Relaxed point defects in FeGa4Al (I4/mcm)

Each is one defect in a periodic cell, named by the atoms that it adds and removes. Nearby atoms may have rearranged, and its site needn't be the most stable one. Unless it was free, the lattice is the bulk crystal's, which may come from another functional.

One Fe vacancy (Al10Fe9Ga40, net moment 14.7 μB), relaxed in r2SCAN:
59
Lattice="0 0 9.5897 -9.4311 -3.1437 -4.7948 3.1437 -9.4311 4.7948" pbc="T T T"
Ga -8.456 -5.353 -3.426
Ga -7.237 -4.114 -1.385
Ga -5.316 -2.156 -1.39
Al -6.281 -6.298 -0.002
Al -3.155 -3.164 -0.005
Al 0 0 0.122
Ga -4.078 -11.6 1.369
Ga -5.307 -8.471 1.374
Ga -2.164 -7.261 1.398
Ga -4.124 -5.313 1.398
Ga -7.292 -4.104 1.374
Ga -0.98 -4.104 1.374
Ga -5.316 -2.178 1.375
Ga -2.21 -0.975 1.369
Fe -3.138 -9.423 2.394
Fe -6.289 -6.291 2.394
Fe 0.001 -6.284 2.394
Fe -3.149 -3.151 2.394
Ga -5.317 -10.38 3.41
Ga -7.275 -8.46 3.405
Ga -0.955 -8.469 3.408
Ga -4.112 -7.269 3.408
Ga -8.467 -5.29 3.418
Ga -2.175 -5.306 3.408
Ga -5.333 -4.106 3.408
Ga 0.988 -4.115 3.405
Ga -0.971 -2.195 3.41
Al 0 0 4.67
Al -3.133 -9.425 4.793
Al -6.267 -6.298 4.79
Al -0.02 -6.276 4.79
Al -3.155 -3.15 4.793
Ga -5.327 -10.436 6.169
Ga -7.253 -8.46 6.17
Ga -0.96 -8.451 6.169
Ga -4.118 -7.268 6.193
Ga 2.169 -7.221 6.164
Ga -2.17 -5.307 6.193
Ga -5.327 -4.124 6.169
Ga 0.966 -4.115 6.17
Ga -0.96 -2.139 6.169
Fe -3.14 -9.433 7.189
Fe -6.28 -6.293 7.189
Fe -0.008 -6.282 7.189
Fe -3.147 -3.142 7.189
Fe 0 0 7.189
Ga -4.141 -11.61 8.213
Ga -0.971 -10.419 8.2
Ga -5.325 -8.476 8.203
Ga 0.949 -8.46 8.205
Ga -2.162 -7.256 8.203
Ga -4.125 -5.319 8.203
Ga -0.962 -4.098 8.203
Ga -2.146 -0.964 8.213
Al -3.133 -9.411 9.585
Al -0.006 -6.276 9.588
Ga -0.972 -10.397 10.965
Ga 1.005 -8.471 10.964
Ga 2.179 -7.285 13.008

One Ga vacancy (Al10Fe10Ga39, net moment 15.9 μB), relaxed in r2SCAN:
59
Lattice="0 0 9.5897 -9.4311 -3.1437 -4.7948 3.1437 -9.4311 4.7948" pbc="T T T"
Ga -8.435 -5.301 -3.418
Ga -7.257 -4.122 -1.36
Ga -5.296 -2.191 -1.333
Al -6.267 -12.557 0.025
Al -6.276 -6.351 0.037
Al -3.133 -3.144 0.011
Ga -0.872 -4.014 1.278
Ga -4.108 -11.578 1.428
Ga -2.202 -7.233 1.409
Ga -4.101 -5.339 1.424
Ga -7.259 -4.077 1.369
Ga -5.298 -2.145 1.395
Ga -2.178 -0.956 1.411
Fe -6.273 -12.554 2.426
Fe -3.044 -9.51 2.418
Ga -4.704 -7.847 2.415
Fe -0.002 -6.274 2.415
Fe -6.368 -6.189 2.41
Fe -3.138 -3.143 2.404
Ga -2 -5.141 3.347
Ga -5.309 -10.358 3.405
Ga -7.207 -8.464 3.419
Ga -1.002 -8.421 3.404
Ga -8.444 -5.257 3.422
Ga -5.302 -4.121 3.401
Ga 0.954 -4.081 3.429
Ga -0.945 -2.167 3.419
Al -6.277 -12.553 4.818
Al -3.137 -9.346 4.791
Al -6.208 -6.275 4.785
Al 0.011 -6.278 4.812
Al -3.144 -3.141 4.805
Ga -2.209 -5.362 6.131
Ga -5.284 -10.417 6.172
Ga -0.935 -8.472 6.196
Ga -7.287 -8.413 6.177
Ga -5.313 -4.086 6.205
Ga 1.02 -4.134 6.22
Ga -0.956 -2.162 6.197
Ga 2.021 -7.413 6.277
Ga -4.06 -7.202 6.264
Fe -3.137 -9.425 7.211
Fe -6.273 -6.273 7.206
Fe 0.023 -6.282 7.209
Fe -3.112 -3.15 7.201
Ga -0.997 -4.158 8.14
Ga -4.097 -11.614 8.215
Ga -0.976 -10.397 8.247
Ga -5.35 -8.496 8.153
Ga -2.125 -7.283 8.243
Ga -4.125 -5.283 8.248
Ga -2.169 -0.961 8.223
Ga 0.893 -8.54 8.346
Al -3.202 -9.424 9.632
Al 0.012 -6.277 9.607
Ga -0.968 -10.443 10.998
Ga 1.016 -8.398 11.074
Fe 3.132 -9.405 12.013
Ga 2.23 -7.192 13.081

One Al vacancy (Al9Fe10Ga40, net moment 18 μB), relaxed in r2SCAN:
59
Lattice="0 0 9.5897 -9.4311 -3.1437 -4.7948 3.1437 -9.4311 4.7948" pbc="T T T"
Fe -9.43 -3.143 -4.736
Ga -8.48 -5.245 -3.428
Fe -9.43 -3.143 -2.307
Ga -5.322 -2.181 -1.358
Ga -7.29 -4.119 -1.346
Al -6.282 -6.304 0.034
Al -3.166 -3.119 0.038
Al -9.43 -3.143 0.213
Ga -4.184 -11.625 1.367
Ga -5.341 -8.492 1.396
Ga -2.175 -7.262 1.4
Ga -4.11 -5.312 1.4
Ga -7.187 -4.096 1.371
Ga -0.944 -4.081 1.396
Ga -2.101 -0.949 1.367
Ga -5.352 -2.163 1.455
Fe -3.137 -9.439 2.43
Fe -6.292 -6.273 2.437
Fe 0.007 -6.301 2.437
Fe -3.149 -3.135 2.43
Ga -5.311 -10.434 3.449
Ga -7.248 -8.466 3.436
Ga -4.137 -7.273 3.408
Ga -2.148 -5.301 3.408
Ga 0.963 -4.108 3.436
Ga -0.975 -2.14 3.449
Ga -0.981 -8.442 3.459
Ga -8.451 -5.102 3.471
Ga -5.305 -4.132 3.459
Al -3.125 -9.426 4.829
Al -6.31 -6.31 4.832
Al 0.025 -6.264 4.832
Al -3.16 -3.147 4.829
Ga -5.333 -10.331 6.166
Ga -7.266 -8.496 6.25
Ga -0.937 -8.485 6.191
Ga -4.118 -7.255 6.195
Ga 2.195 -7.328 6.162
Ga -2.168 -5.319 6.195
Ga -5.348 -4.088 6.191
Ga 0.981 -4.077 6.25
Ga -0.952 -2.242 6.166
Fe -3.157 -9.437 7.232
Fe -6.294 -6.293 7.225
Fe 0.009 -6.281 7.225
Fe -3.128 -3.137 7.232
Ga -0.964 -10.393 8.231
Ga 1.004 -8.455 8.244
Ga -2.156 -7.282 8.203
Ga -4.129 -5.292 8.203
Ga -4.328 -11.596 8.265
Ga -5.298 -8.449 8.253
Ga -0.988 -4.125 8.253
Ga -1.958 -0.978 8.265
Al -3.119 -9.455 9.627
Al -0.003 -6.27 9.624
Ga -0.933 -10.41 11.045
Ga 0.902 -8.477 10.961
Ga 2.166 -7.472 13.06
